Relaxed structures from a DFT study of a vacancy of In in InGaZnO4 (P2/m)

They can include metastable forms and reference structures, such as a clean host or a free molecule. Learned potentials proposed many of the starting structures, and made any amorphous part.

A periodic cell (Ga24In23O96Zn24, net moment 1 μB), relaxed in HSE06:
167
Lattice="-9.4983 3.2922 -8.6329 -2.0037 -9.8765 8.6329 -7.7547 6.5843 8.6329" pbc="T T T"
O -8.509 3.286 -5.26
O -11.422 4.925 -5.295
In -7.613 1.528 -4.463
In -10.524 -0.025 -4.345
In -10.462 3.259 -4.218
O -6.692 -0.095 -3.364
O -12.384 3.251 -3.268
O -9.552 -1.654 -3.198
O -9.471 1.615 -3.218
O -4.836 1.94 -3.086
O -5.958 2.592 -3.107
Zn -6.706 -0.016 -1.387
Ga -9.552 -1.641 -1.259
Zn -12.425 -0.017 -1.346
Ga -9.51 1.638 -1.256
Zn -12.426 3.249 -1.278
Ga -9.505 4.929 -1.264
Zn -12.432 6.571 -1.272
Ga -15.351 8.244 -1.238
O -10.444 0.016 -1.053
O -4.736 0.058 -1.056
O -10.416 3.286 -1.095
Zn -6.625 3.278 -1.093
O -10.482 -3.279 -1.018
O -7.671 1.644 -0.961
Ga -3.864 1.704 -0.972
O -13.466 4.904 -0.954
O -7.716 -1.631 -0.93
O -13.461 1.604 -0.921
O -15.377 8.251 0.843
O -9.578 -4.947 0.92
O -9.537 -1.63 0.933
O -3.806 -1.618 0.923
O -9.513 1.659 0.926
O -15.291 4.945 0.894
O -9.521 4.945 0.928
O -12.585 -3.368 1.01
O -6.791 -3.293 0.997
O -1.065 0.062 1.025
O -3.721 1.631 0.99
O -12.504 3.265 0.996
O -12.501 6.543 0.96
O -12.506 -0.003 1.091
O -6.786 0.004 1.078
O -6.789 3.283 1.079
Ga -1.968 -1.617 1.243
Ga -13.441 4.909 1.193
Zn -10.579 -6.573 1.309
Ga -7.721 -4.944 1.273
Zn -10.576 -3.275 1.254
Zn -4.82 -3.287 1.323
Ga -7.698 -1.658 1.265
Ga -13.421 -1.65 1.26
Zn -10.541 0.014 1.339
Ga -13.435 1.628 1.259
Ga -7.697 1.628 1.318
Zn -10.54 3.294 1.343
Zn -16.344 6.579 1.27
Zn -4.831 -0.023 1.398
O -13.663 7.956 2.991
O -7.828 -4.801 3.143
O -13.466 4.854 3.127
O -13.424 -1.673 3.217
O -7.693 -1.652 3.206
O -1.925 -1.605 3.188
O -13.437 1.642 3.204
O -7.7 1.648 3.236
O -7.706 4.925 3.22
O -16.421 6.505 3.247
O -4.852 -3.283 3.294
O -10.677 -3.201 3.257
O -10.587 0.034 3.328
O -16.351 3.26 3.286
O -10.604 3.32 3.326
O -4.833 0.012 3.359
O -4.843 3.261 3.359
O -10.649 6.663 3.356
In -9.643 -4.814 4.124
In -12.609 6.572 4.131
In -3.955 -4.983 4.335
In -6.744 -3.408 4.336
In -15.366 -1.652 4.325
In -3.887 -1.676 4.34
In -9.609 -1.621 4.307
In -12.493 0.006 4.328
In -6.754 -0.034 4.345
In -15.371 1.628 4.324
In -12.51 3.292 4.341
In -15.404 4.883 4.284
In -9.657 4.966 4.337
In -12.492 -3.259 4.416
In -3.887 1.627 4.436
In -9.633 1.664 4.361
In -6.76 3.288 4.369
O -2.829 -6.567 5.315
O -8.689 -3.313 5.319
O -2.883 -3.304 5.309
O -14.397 -0.016 5.333
O -8.652 0.007 5.343
O -14.411 3.274 5.327
O -8.676 3.322 5.342
O -11.467 -4.943 5.413
O -14.406 -3.288 5.37
O -17.305 1.658 5.429
O -11.603 5.021 5.412
O -5.814 -1.655 5.454
O -11.523 -1.622 5.459
O -5.822 1.634 5.468
O -11.56 1.664 5.455
O -5.675 -4.756 5.567
O -4.12 -8.207 7.234
Zn -8.751 6.641 7.249
Zn -2.979 -6.594 7.281
Zn -8.69 -3.304 7.301
Zn -14.458 0.004 7.339
Zn -8.7 0.007 7.329
Zn -14.46 3.292 7.329
Zn -8.732 3.313 7.335
Ga -5.761 -4.877 7.406
Ga -5.803 -1.653 7.386
Ga -11.552 -1.634 7.411
Ga -5.821 1.637 7.41
Ga -17.328 1.656 7.37
Ga -11.578 1.654 7.415
Ga -11.579 4.984 7.363
O -12.426 -3.313 7.536
O -18.277 0.029 7.536
O -9.67 -4.987 7.64
O -12.476 -0.002 7.569
O -6.72 -0.014 7.603
O -12.464 3.331 7.56
O -6.744 3.282 7.568
O -6.737 -3.267 7.681
O -15.497 -1.658 7.711
O -9.702 -1.657 7.718
O -15.495 1.649 7.688
O -9.729 1.651 7.696
O -9.739 4.993 7.681
O -6.685 -6.505 7.794
O -3.919 -4.937 7.798
O -11.551 -1.654 9.544
O -11.579 1.647 9.525
O -5.771 -1.625 9.591
O -14.574 -0.005 9.641
O -8.838 3.32 9.635
O -5.76 -4.897 9.657
O -8.804 -3.319 9.67
O -8.8 0.014 9.651
Ga -15.495 -1.662 9.799
Ga -9.695 -1.648 9.831
Ga -9.702 -4.938 9.945
Zn -6.817 0.004 9.933
Ga -9.736 1.652 9.871
Zn -6.78 -6.521 10.035
Zn -12.557 -3.285 9.961
Zn -6.81 -3.262 9.953
Zn -12.612 -0.005 10.037
Ga -3.928 -8.233 10.125
O -9.627 -1.662 11.773
O -9.71 1.652 11.793
O -12.466 -0.048 11.946
O -6.846 -3.307 11.951
In -11.509 -1.594 12.844
In -8.742 0.018 12.911
In -8.728 -3.294 12.954
O -10.654 -3.264 13.884
O -7.808 -4.94 14.083

A periodic cell (Ga24In23O96Zn24, charge -2, net moment 1 μB), relaxed in HSE06:
167
Lattice="-9.4983 3.2922 -8.6329 -2.0037 -9.8765 8.6329 -7.7547 6.5843 8.6329" pbc="T T T"
O -11.441 4.934 -5.444
O -8.61 3.285 -5.323
In -10.496 0 -4.329
In -7.622 1.637 -4.338
In -10.505 3.317 -4.308
O -6.649 -0.002 -3.318
O -12.407 3.3 -3.309
O -9.548 -1.635 -3.188
O -9.55 1.64 -3.202
Ga -9.546 -1.651 -1.259
Zn -12.476 -0.001 -1.34
Zn -6.693 -0.001 -1.336
Ga -3.807 1.638 -1.266
Ga -9.547 1.655 -1.267
Zn -12.446 3.302 -1.308
Zn -6.698 3.285 -1.341
Ga -9.557 4.948 -1.268
Zn -12.442 6.592 -1.321
Ga -15.291 8.233 -1.265
O -10.448 -3.292 -1.053
O -10.452 3.294 -1.072
O -10.472 0.003 -1.046
O -4.72 -0.004 -1.033
O -13.469 1.65 -0.974
O -7.711 -1.634 -0.916
O -7.711 1.639 -0.939
O -13.472 4.952 -0.939
O -9.556 -4.939 0.944
O -9.555 -1.636 0.92
O -9.549 1.644 0.912
O -3.789 1.66 0.926
O -15.289 4.918 0.942
O -9.54 4.921 0.934
O -12.527 -3.311 0.957
O -3.789 -1.622 0.963
O -12.583 -0.002 1.012
O -1.043 0.007 1.034
O -12.52 3.299 0.965
O -6.796 3.28 1.049
O -15.304 8.231 0.963
O -6.805 -3.27 1.086
O -6.802 0.008 1.07
O -12.544 6.573 1.065
Ga -7.707 -4.936 1.232
Zn -10.623 0.004 1.165
Zn -10.566 -6.584 1.319
Zn -10.566 -3.292 1.323
Zn -4.811 -3.28 1.312
Ga -13.48 -1.668 1.251
Ga -7.719 -1.635 1.27
Ga -1.952 -1.635 1.256
Zn -4.812 0.017 1.329
Ga -7.716 1.647 1.27
Ga -13.477 1.661 1.265
Zn -10.564 3.29 1.335
Ga -13.444 4.926 1.26
Zn -16.301 6.576 1.32
O -13.589 -1.854 3.083
O -13.584 1.85 3.097
O -7.707 -4.94 3.187
O -7.739 -1.63 3.216
O -1.947 -1.635 3.201
O -10.417 0.009 3.18
O -7.737 1.65 3.213
O -13.439 4.93 3.194
O -7.707 4.938 3.19
O -13.451 8.222 3.186
O -10.59 -3.286 3.295
O -4.854 -3.283 3.313
O -4.862 0.02 3.319
O -16.358 3.281 3.335
O -10.585 3.291 3.306
O -4.863 3.3 3.317
O -16.348 6.565 3.312
O -10.597 6.58 3.302
In -6.756 -6.591 4.298
In -9.645 -4.938 4.306
In -3.876 -4.942 4.308
In -6.755 -3.296 4.309
In -12.508 -3.182 4.31
In -15.309 -1.601 4.296
In -3.883 -1.633 4.319
In -6.767 0.011 4.326
In -15.309 1.601 4.305
In -3.865 1.674 4.318
In -12.506 3.184 4.321
In -6.742 3.308 4.318
In -15.358 4.912 4.314
In -9.636 4.938 4.318
In -12.502 6.56 4.297
In -9.653 -1.682 4.417
In -9.649 1.691 4.426
O -8.661 -6.592 5.304
O -2.901 -6.587 5.319
O -14.403 -3.3 5.345
O -8.63 -3.333 5.335
O -2.899 -3.29 5.307
O -8.672 0.005 5.34
O -5.811 -8.245 5.422
O -11.561 -4.931 5.431
O -5.806 -4.949 5.425
O -5.817 -1.64 5.428
O -14.654 -0.002 5.408
O -17.329 1.651 5.449
O -5.813 1.653 5.44
O -14.4 3.305 5.358
O -8.619 3.333 5.353
O -11.56 4.942 5.442
O -11.425 -1.808 5.512
O -11.417 1.824 5.529
Zn -2.944 -6.598 7.319
Zn -8.706 -3.298 7.324
Zn -14.424 0.004 7.28
Zn -8.689 0.005 7.341
Zn -14.446 3.296 7.32
Zn -8.69 3.299 7.335
Zn -8.694 6.577 7.304
Ga -5.817 -4.947 7.38
Ga -11.544 -1.644 7.362
Ga -5.815 -1.644 7.388
Ga -17.294 1.642 7.373
Ga -5.805 1.65 7.384
Ga -11.542 1.655 7.376
Ga -11.564 4.933 7.369
O -6.726 -3.295 7.543
O -6.729 -6.604 7.551
O -12.473 -3.297 7.647
O -18.212 -0.003 7.6
O -12.444 0.006 7.633
O -6.717 0.014 7.559
O -6.707 3.295 7.618
O -3.977 -8.25 7.669
O -9.721 -4.952 7.695
O -3.97 -4.946 7.663
O -9.693 -1.637 7.749
O -12.477 3.306 7.666
O -9.726 4.937 7.714
O -15.47 -1.655 7.763
O -9.688 1.649 7.768
O -15.465 1.665 7.765
O -5.829 -4.942 9.474
O -5.823 -1.652 9.483
O -11.539 -1.65 9.59
O -11.537 1.656 9.601
O -8.807 -3.309 9.659
O -14.544 0.002 9.701
O -8.777 -0.002 9.706
O -8.789 3.308 9.701
Ga -3.952 -8.222 9.894
Ga -9.711 -4.948 9.885
Zn -12.561 -3.298 9.935
Zn -6.824 -3.298 9.935
Ga -15.457 -1.648 9.86
Ga -9.7 -1.65 9.878
Zn -12.559 0.001 9.931
Ga -9.695 1.647 9.881
Zn -6.812 -6.576 9.976
Zn -6.801 -0.018 9.996
O -9.701 -1.653 11.825
O -9.695 1.644 11.832
O -6.888 -3.293 11.892
O -12.604 -0.003 11.939
In -11.626 -1.651 12.938
In -8.733 -3.295 12.955
In -8.746 -0.012 12.959
O -10.652 -3.295 13.95
O -7.826 -4.948 14.08

A periodic cell (Ga24In23O96Zn24, charge -3), relaxed in HSE06:
167
Lattice="-9.4983 3.2922 -8.6329 -2.0037 -9.8765 8.6329 -7.7547 6.5843 8.6329" pbc="T T T"
O -11.443 4.93 -5.442
O -8.608 3.29 -5.317
In -10.495 -0.001 -4.296
In -7.626 1.646 -4.316
In -10.503 3.318 -4.294
O -6.643 0.002 -3.315
O -12.408 3.303 -3.302
O -9.547 -1.647 -3.178
O -9.548 1.65 -3.189
Zn -12.449 -0.002 -1.302
Zn -6.686 0.001 -1.328
Ga -3.805 1.64 -1.27
Zn -12.448 3.303 -1.302
Zn -6.697 3.301 -1.337
Ga -9.558 4.954 -1.269
Zn -12.445 6.59 -1.321
Ga -15.3 8.225 -1.265
Ga -9.547 -1.647 -1.227
Ga -9.546 1.651 -1.232
O -10.454 -3.304 -1.063
O -10.463 0.003 -1.066
O -10.456 3.304 -1.077
O -4.707 -0.004 -1.034
O -13.466 1.65 -0.971
O -7.695 1.649 -0.962
O -7.698 -1.637 -0.935
O -13.474 4.955 -0.929
O -9.557 -4.948 0.935
O -12.534 -3.313 0.947
O -9.542 -1.655 0.876
O -9.532 1.659 0.869
O -3.788 1.665 0.925
O -9.531 4.921 0.929
O -3.781 -1.618 0.97
O -12.568 -0.007 0.996
O -6.793 0.011 1.037
O -1.046 0.003 1.034
O -12.525 3.298 0.964
O -6.787 3.294 1.021
O -15.291 4.926 0.955
O -15.311 8.227 0.963
O -6.801 -3.281 1.064
O -12.55 6.572 1.077
Ga -7.708 -4.938 1.227
Ga -13.474 -1.661 1.249
Zn -10.569 -6.586 1.328
Zn -10.566 -3.291 1.308
Zn -4.809 -3.277 1.315
Ga -7.712 -1.635 1.264
Ga -1.948 -1.64 1.271
Zn -4.81 0.018 1.332
Ga -13.468 1.648 1.266
Ga -7.706 1.651 1.265
Zn -10.561 3.286 1.322
Ga -13.448 4.922 1.27
Zn -16.309 6.575 1.338
Zn -10.588 0.002 1.354
O -13.608 -1.87 3.076
O -13.599 1.857 3.094
O -7.709 -4.938 3.179
O -7.677 -1.641 3.188
O -1.943 -1.634 3.216
O -10.35 0.009 3.225
O -7.676 1.665 3.187
O -13.444 4.928 3.201
O -7.708 4.933 3.187
O -13.458 8.226 3.19
O -10.61 -3.297 3.272
O -4.849 -3.283 3.315
O -4.852 0.018 3.319
O -16.358 3.28 3.339
O -10.605 3.301 3.286
O -4.865 3.3 3.316
O -16.349 6.569 3.33
O -10.598 6.573 3.302
In -6.76 -6.584 4.296
In -9.649 -4.91 4.303
In -3.878 -4.939 4.317
In -6.764 -3.28 4.303
In -12.506 -3.173 4.311
In -15.317 -1.608 4.295
In -9.697 -1.598 4.328
In -3.882 -1.634 4.331
In -6.771 0.011 4.316
In -15.313 1.598 4.306
In -9.693 1.607 4.338
In -3.866 1.673 4.318
In -12.504 3.172 4.323
In -6.754 3.292 4.317
In -15.36 4.91 4.33
In -9.642 4.911 4.316
In -12.503 6.558 4.295
O -8.661 -6.57 5.303
O -2.908 -6.594 5.318
O -14.405 -3.301 5.348
O -8.651 -3.281 5.294
O -2.904 -3.291 5.323
O -8.642 3.284 5.317
O -5.814 -8.242 5.418
O -11.566 -4.929 5.432
O -5.815 -4.94 5.421
O -5.806 -1.637 5.436
O -14.66 -0.01 5.408
O -8.619 0.005 5.373
O -17.333 1.64 5.445
O -5.8 1.651 5.446
O -14.4 3.297 5.362
O -11.563 4.946 5.443
O -11.411 -1.858 5.54
O -11.402 1.87 5.558
Zn -2.947 -6.6 7.318
Zn -8.717 -3.271 7.272
Zn -14.422 -0.003 7.279
Zn -8.682 0.006 7.333
Zn -14.444 3.291 7.326
Zn -8.702 3.277 7.289
Zn -8.698 6.566 7.301
Ga -5.819 -4.94 7.376
Ga -11.542 -1.649 7.367
Ga -5.812 -1.645 7.389
Ga -17.298 1.635 7.37
Ga -5.806 1.649 7.383
Ga -11.535 1.66 7.385
Ga -11.559 4.93 7.366
O -6.723 -6.602 7.543
O -6.739 -3.291 7.535
O -18.217 -0.011 7.596
O -12.442 0.006 7.637
O -6.706 0.013 7.592
O -6.721 3.29 7.613
O -3.976 -8.259 7.663
O -9.719 -4.926 7.678
O -3.973 -4.948 7.652
O -12.485 -3.299 7.669
O -12.476 3.312 7.686
O -9.72 4.919 7.708
O -15.477 -1.66 7.764
O -9.693 -1.629 7.779
O -9.684 1.644 7.799
O -15.468 1.655 7.757
O -5.827 -4.937 9.467
O -5.818 -1.664 9.487
O -11.543 -1.65 9.604
O -11.538 1.655 9.614
O -8.805 -3.306 9.674
O -14.547 -0.004 9.699
O -8.773 -0.002 9.732
O -8.788 3.309 9.723
Ga -3.953 -8.223 9.9
Ga -9.705 -4.942 9.883
Zn -12.562 -3.303 9.935
Zn -6.829 -3.299 9.933
Ga -15.463 -1.651 9.865
Ga -9.7 -1.648 9.877
Zn -12.56 0.001 9.936
Ga -9.692 1.647 9.89
Zn -6.809 -6.569 9.978
Zn -6.794 -0.022 9.994
O -9.705 -1.656 11.831
O -9.696 1.648 11.846
O -6.892 -3.297 11.893
O -12.607 -0.002 11.943
In -8.741 -3.303 12.95
In -11.629 -1.659 12.936
In -8.748 -0.013 12.963
O -10.659 -3.311 13.947
O -7.836 -4.957 14.08

A periodic cell (Ga24In23O96Zn24, net moment 1 μB), relaxed in DD-r2SCAN (24.7% exact exchange):
167
Lattice="-9.4467 3.2725 -8.5453 -1.9887 -9.8174 8.5453 -7.7065 6.545 8.5453" pbc="T T T"
O -8.47 3.265 -5.22
O -11.356 4.896 -5.245
In -7.573 1.521 -4.424
In -10.465 -0.023 -4.307
In -10.403 3.24 -4.175
O -6.655 -0.09 -3.329
O -9.496 -1.643 -3.171
O -9.418 1.604 -3.186
O -12.315 3.231 -3.238
O -4.818 1.939 -3.06
O -5.936 2.593 -3.087
Zn -6.67 -0.016 -1.367
Zn -12.353 -0.016 -1.333
Zn -12.354 3.231 -1.264
Zn -12.358 6.533 -1.258
Ga -9.502 -1.633 -1.249
Ga -9.459 1.629 -1.241
Ga -9.456 4.904 -1.245
Ga -15.265 8.195 -1.232
O -4.712 0.06 -1.052
O -10.358 3.269 -1.087
Zn -6.588 3.264 -1.098
O -10.421 -3.262 -1.009
O -10.385 0.015 -1.044
O -7.628 1.64 -0.958
Ga -3.852 1.701 -0.992
O -13.391 4.877 -0.956
O -7.675 -1.625 -0.926
O -13.387 1.595 -0.919
O -15.287 8.201 0.832
O -9.52 -4.918 0.908
O -9.481 -1.621 0.919
O -3.785 -1.606 0.904
O -9.458 1.653 0.906
O -15.2 4.917 0.881
O -9.47 4.923 0.912
O -12.427 6.504 0.946
O -12.516 -3.356 0.969
O -6.752 -3.276 0.976
O -6.747 0.003 1.049
O -1.064 0.07 0.983
O -3.689 1.624 0.956
O -12.433 3.248 0.977
O -12.435 -0.002 1.069
O -6.749 3.264 1.058
Ga -7.672 -4.919 1.245
Zn -10.517 -3.257 1.227
Ga -13.341 -1.64 1.233
Ga -7.651 -1.65 1.234
Ga -1.956 -1.605 1.21
Ga -13.356 1.62 1.233
Ga -13.362 4.882 1.172
Zn -16.253 6.539 1.243
Zn -10.521 -6.535 1.279
Zn -4.793 -3.269 1.291
Zn -10.481 0.015 1.306
Ga -7.649 1.621 1.284
Zn -10.482 3.277 1.313
Zn -4.803 -0.014 1.36
O -13.579 7.913 2.958
O -7.776 -4.779 3.102
O -1.909 -1.588 3.14
O -13.386 4.827 3.09
O -4.821 -3.261 3.248
O -10.617 -3.188 3.212
O -13.341 -1.67 3.17
O -7.645 -1.645 3.16
O -13.357 1.633 3.161
O -7.655 1.637 3.188
O -16.253 3.241 3.242
O -7.662 4.893 3.173
O -16.325 6.466 3.204
O -10.524 0.034 3.279
O -4.802 0.017 3.308
O -4.811 3.238 3.31
O -10.542 3.302 3.28
O -10.582 6.631 3.331
In -9.583 -4.792 4.075
In -12.532 6.535 4.092
In -15.312 4.855 4.235
In -3.928 -4.949 4.284
In -6.703 -3.386 4.283
In -3.863 -1.662 4.282
In -15.275 -1.643 4.268
In -9.552 -1.614 4.253
In -12.418 0.005 4.274
In -6.713 -0.033 4.288
In -15.28 1.619 4.273
In -9.576 1.653 4.306
In -12.436 3.272 4.291
In -6.719 3.268 4.311
In -9.597 4.935 4.288
In -12.415 -3.241 4.376
In -3.864 1.618 4.389
O -2.864 -3.277 5.25
O -2.795 -6.506 5.267
O -14.322 -3.267 5.311
O -8.639 -3.294 5.261
O -14.311 -0.018 5.271
O -8.6 0.006 5.282
O -14.326 3.254 5.271
O -8.623 3.299 5.283
O -11.392 -4.916 5.359
O -11.451 -1.609 5.398
O -5.779 -1.643 5.392
O -17.202 1.648 5.369
O -5.79 1.624 5.406
O -11.49 1.653 5.394
O -11.535 4.989 5.357
O -5.641 -4.724 5.508
O -4.119 -8.157 7.065
Zn -2.961 -6.558 7.215
Zn -8.639 -3.278 7.228
Zn -8.699 6.605 7.185
Ga -5.728 -4.843 7.335
Ga -11.484 -1.621 7.336
Ga -5.77 -1.64 7.309
Zn -14.37 0 7.262
Zn -8.647 0.006 7.252
Ga -17.225 1.644 7.293
Ga -11.512 1.641 7.337
Ga -5.787 1.629 7.331
Zn -14.372 3.268 7.255
Zn -8.679 3.292 7.258
Ga -11.513 4.954 7.289
O -12.352 -3.289 7.447
O -18.168 0.028 7.461
O -12.403 -0.002 7.482
O -6.68 -0.011 7.522
O -12.389 3.309 7.483
O -6.703 3.263 7.486
O -9.614 -4.953 7.569
O -6.699 -3.243 7.599
O -15.408 -1.65 7.623
O -9.647 -1.644 7.633
O -15.403 1.634 7.604
O -9.673 1.64 7.613
O -9.682 4.962 7.597
O -6.648 -6.46 7.707
O -3.896 -4.905 7.711
O -11.484 -1.641 9.44
O -11.512 1.629 9.428
O -5.733 -1.613 9.486
O -14.483 -0.009 9.533
O -8.785 3.301 9.528
O -5.723 -4.864 9.55
O -8.754 -3.293 9.569
O -8.749 0.013 9.552
Ga -15.4 -1.653 9.69
Ga -9.642 -1.634 9.735
Ga -9.641 -4.907 9.822
Zn -6.773 -3.238 9.837
Zn -6.778 0.006 9.816
Ga -9.678 1.642 9.758
Zn -6.738 -6.483 9.913
Zn -12.482 -3.257 9.867
Zn -12.539 -0.01 9.942
Ga -3.903 -8.184 10.02
O -9.584 -1.65 11.659
O -9.651 1.646 11.664
O -6.801 -3.287 11.816
O -12.392 -0.059 11.838
In -8.674 -3.275 12.809
In -11.448 -1.583 12.775
In -8.686 0.018 12.767
O -10.573 -3.262 13.751
O -7.756 -4.912 13.931

A periodic cell (Ga24In23O96Zn24, charge -2, net moment 1 μB), relaxed in DD-r2SCAN (24.7% exact exchange):
167
Lattice="-9.4467 3.2725 -8.5453 -1.9887 -9.8174 8.5453 -7.7065 6.545 8.5453" pbc="T T T"
O -11.375 4.907 -5.39
O -8.562 3.266 -5.269
In -10.436 0.001 -4.281
In -7.579 1.628 -4.291
In -10.446 3.299 -4.261
O -6.612 -0.001 -3.277
O -12.337 3.281 -3.27
O -9.493 -1.625 -3.151
O -9.496 1.633 -3.164
Zn -12.403 0 -1.317
Zn -6.653 -0.001 -1.31
Zn -12.372 3.284 -1.287
Zn -6.659 3.266 -1.315
Zn -12.368 6.554 -1.297
Ga -9.493 -1.64 -1.237
Ga -9.495 1.645 -1.245
Ga -3.786 1.629 -1.242
Ga -9.504 4.92 -1.244
Ga -15.203 8.184 -1.241
O -10.392 3.275 -1.056
O -10.386 -3.272 -1.036
O -10.412 0.004 -1.036
O -4.692 -0.003 -1.015
O -13.393 1.642 -0.964
O -7.668 -1.625 -0.902
O -7.669 1.63 -0.925
O -13.395 4.923 -0.926
O -9.499 -4.908 0.939
O -12.453 -3.289 0.946
O -9.5 -1.622 0.913
O -9.495 1.632 0.905
O -3.764 1.652 0.918
O -15.197 4.888 0.936
O -9.483 4.891 0.927
O -3.765 -1.612 0.956
O -12.51 -0.001 0.995
O -1.036 0.008 1.022
O -12.447 3.279 0.955
O -6.757 3.261 1.037
O -15.212 8.183 0.957
O -6.766 -3.25 1.077
O -6.763 0.009 1.058
O -12.471 6.533 1.055
Ga -7.66 -4.906 1.22
Ga -13.4 -1.656 1.23
Ga -1.938 -1.624 1.24
Zn -10.567 0.005 1.15
Ga -13.397 1.651 1.245
Ga -13.363 4.896 1.244
Zn -10.505 -6.544 1.301
Zn -10.505 -3.27 1.304
Zn -4.784 -3.26 1.295
Ga -7.674 -1.624 1.253
Zn -4.786 0.018 1.308
Ga -7.671 1.638 1.252
Zn -10.503 3.269 1.316
Zn -16.206 6.537 1.302
O -13.506 -1.839 3.05
O -13.501 1.837 3.064
O -7.661 -4.911 3.156
O -7.696 -1.619 3.183
O -1.933 -1.624 3.168
O -10.362 0.011 3.151
O -7.694 1.642 3.179
O -13.357 4.899 3.162
O -7.66 4.91 3.157
O -13.371 8.173 3.156
O -10.526 -3.265 3.262
O -4.824 -3.262 3.279
O -4.832 0.021 3.283
O -16.26 3.261 3.3
O -10.521 3.272 3.273
O -4.833 3.281 3.281
O -16.251 6.526 3.278
O -10.533 6.541 3.27
In -6.715 -6.552 4.259
In -9.588 -4.908 4.265
In -3.851 -4.912 4.267
In -6.716 -3.275 4.266
In -12.435 -3.162 4.27
In -15.218 -1.592 4.256
In -3.858 -1.622 4.276
In -6.727 0.012 4.282
In -15.217 1.592 4.266
In -3.841 1.665 4.275
In -12.432 3.166 4.281
In -6.701 3.288 4.274
In -15.267 4.883 4.272
In -9.578 4.909 4.279
In -12.428 6.52 4.258
In -9.596 -1.671 4.378
In -9.591 1.682 4.387
O -8.609 -6.552 5.258
O -2.88 -6.547 5.271
O -14.318 -3.282 5.298
O -8.578 -3.313 5.288
O -2.881 -3.269 5.258
O -8.619 0.005 5.292
O -14.315 3.287 5.311
O -8.565 3.314 5.306
O -5.775 -8.196 5.375
O -11.493 -4.898 5.382
O -5.77 -4.918 5.374
O -5.783 -1.629 5.376
O -14.563 -0.002 5.362
O -17.223 1.641 5.4
O -5.778 1.644 5.389
O -11.492 4.91 5.394
O -11.36 -1.794 5.464
O -11.351 1.811 5.481
Zn -14.333 0.004 7.222
Zn -8.637 6.538 7.243
Zn -2.92 -6.558 7.253
Ga -5.783 -4.916 7.31
Zn -8.651 -3.277 7.261
Ga -11.477 -1.633 7.3
Ga -5.781 -1.633 7.318
Zn -8.635 0.005 7.277
Ga -17.19 1.632 7.308
Ga -11.474 1.645 7.315
Ga -5.769 1.641 7.317
Zn -14.358 3.276 7.257
Zn -8.634 3.28 7.273
Ga -11.496 4.903 7.306
O -6.687 -6.564 7.481
O -6.684 -3.274 7.469
O -18.101 -0.003 7.529
O -6.675 0.015 7.489
O -6.664 3.276 7.548
O -3.951 -8.2 7.595
O -9.663 -4.922 7.62
O -3.946 -4.917 7.585
O -12.398 -3.276 7.577
O -12.368 0.006 7.569
O -12.402 3.286 7.597
O -9.667 4.908 7.639
O -15.377 -1.645 7.687
O -9.635 -1.626 7.672
O -9.63 1.64 7.691
O -15.372 1.655 7.689
O -5.79 -4.911 9.38
O -5.784 -1.643 9.389
O -11.465 -1.641 9.498
O -11.464 1.648 9.509
O -8.751 -3.289 9.56
O -14.456 0.002 9.604
O -8.721 -0.002 9.608
O -8.733 3.289 9.603
Ga -3.922 -8.171 9.788
Ga -9.648 -4.918 9.781
Zn -12.486 -3.279 9.832
Zn -6.781 -3.277 9.83
Ga -15.36 -1.638 9.761
Ga -9.637 -1.639 9.777
Zn -12.483 0.001 9.829
Ga -9.632 1.638 9.78
Zn -6.771 -6.535 9.867
Zn -6.758 -0.018 9.888
O -9.638 -1.644 11.707
O -9.632 1.635 11.713
O -6.843 -3.273 11.772
O -12.526 -0.003 11.819
In -8.676 -3.275 12.829
In -11.553 -1.641 12.811
In -8.688 -0.012 12.831
O -10.583 -3.275 13.817
O -7.773 -4.919 13.943
